Relaxed structures: Fm-3m Co(111) on Fm-3m PbF2(111)

3 cells of Co(111) on 1 of PbF2(111), with [11-2] along [10-1]; the film is strained by −2.8% and −2.8% in the plane and +3.1% along its normal. The learned potential PET-MAD placed the film on the substrate, for up to three pairs of terminations. DFT then relaxed up to 6 Å on each side of the interface, with the rest of the substrate held and the rest of the film rigid, and the same atoms of each slab alone.

The interface (18 Co, 12 F and 6 Pb atoms), relaxed in r2SCAN+rVV10:
36
Lattice="4.1675 0 0 -2.0838 3.6092 0 0 0 44.8" pbc="T T F"
F -0.001 0.006 6.964
Pb 2.077 1.208 7.627
F -0.001 2.412 8.554
F 2.085 1.206 10.089
Pb -0.003 2.409 11.014
F 0 0 11.884
F 0 2.406 13.586
Pb 0 0 14.437
F 2.084 1.203 15.287
F 0 0 16.988
Pb 2.084 1.203 17.839
F 0 2.406 18.69
F 2.084 1.203 20.391
Pb -0.001 2.405 21.241
F 2.083 3.608 22.107
F -0.003 2.404 23.757
Pb 2.081 3.606 24.619
F 2.079 1.198 25.237
Co 2.077 1.203 27.333
Co -0.006 2.405 27.569
Co 2.077 3.608 27.582
Co 1.395 0.017 29.504
Co 3.447 1.208 29.505
Co 1.391 2.39 29.506
Co 0.683 1.2 31.565
Co 2.77 2.405 31.565
Co 0.687 3.604 31.565
Co 2.076 1.202 33.606
Co -0.008 2.405 33.606
Co 2.076 3.608 33.606
Co 3.465 1.202 35.691
Co 1.381 2.405 35.691
Co -0.702 3.608 35.691
Co 0.687 1.202 37.777
Co 2.77 2.405 37.777
Co 0.687 3.608 37.777

The slab of Fm-3m PbF2(111) alone (12 F and 6 Pb atoms), relaxed in r2SCAN+rVV10:
18
Lattice="4.1675 0 0 -2.0838 3.6092 0 0 0 32" pbc="T T F"
F -0.001 0.006 6.827
Pb 2.077 1.208 7.49
F -0.001 2.412 8.417
F 2.085 1.206 9.952
Pb -0.003 2.409 10.877
F 0 0 11.747
F 0 2.406 13.449
Pb 0 0 14.299
F 2.084 1.203 15.15
F 0 0 16.851
Pb 2.084 1.203 17.702
F 0 2.406 18.553
F 2.084 1.203 20.254
Pb -0.003 2.405 21.115
F 2.081 3.608 22.041
F -0.001 2.402 23.571
Pb 2.083 3.606 24.48
F 2.085 1.201 25.126

The strained slab of Fm-3m Co(111) alone (18 Co atoms), relaxed in r2SCAN+rVV10:
18
Lattice="4.1675 0 0 -2.0838 3.6092 0 0 0 24" pbc="T T F"
Co 2.075 1.201 6.924
Co -0.009 2.404 6.924
Co 2.075 3.607 6.924
Co 1.381 0.001 8.923
Co 3.465 1.204 8.923
Co 1.381 2.407 8.923
Co 0.683 1.198 10.991
Co 2.767 2.401 10.991
Co 0.683 3.604 10.991
Co 2.074 1.2 13.043
Co -0.01 2.403 13.043
Co 2.074 3.606 13.043
Co 3.463 1.2 15.128
Co 1.379 2.403 15.128
Co -0.705 3.606 15.128
Co 0.684 1.2 17.213
Co 2.768 2.403 17.213
Co 0.684 3.606 17.213
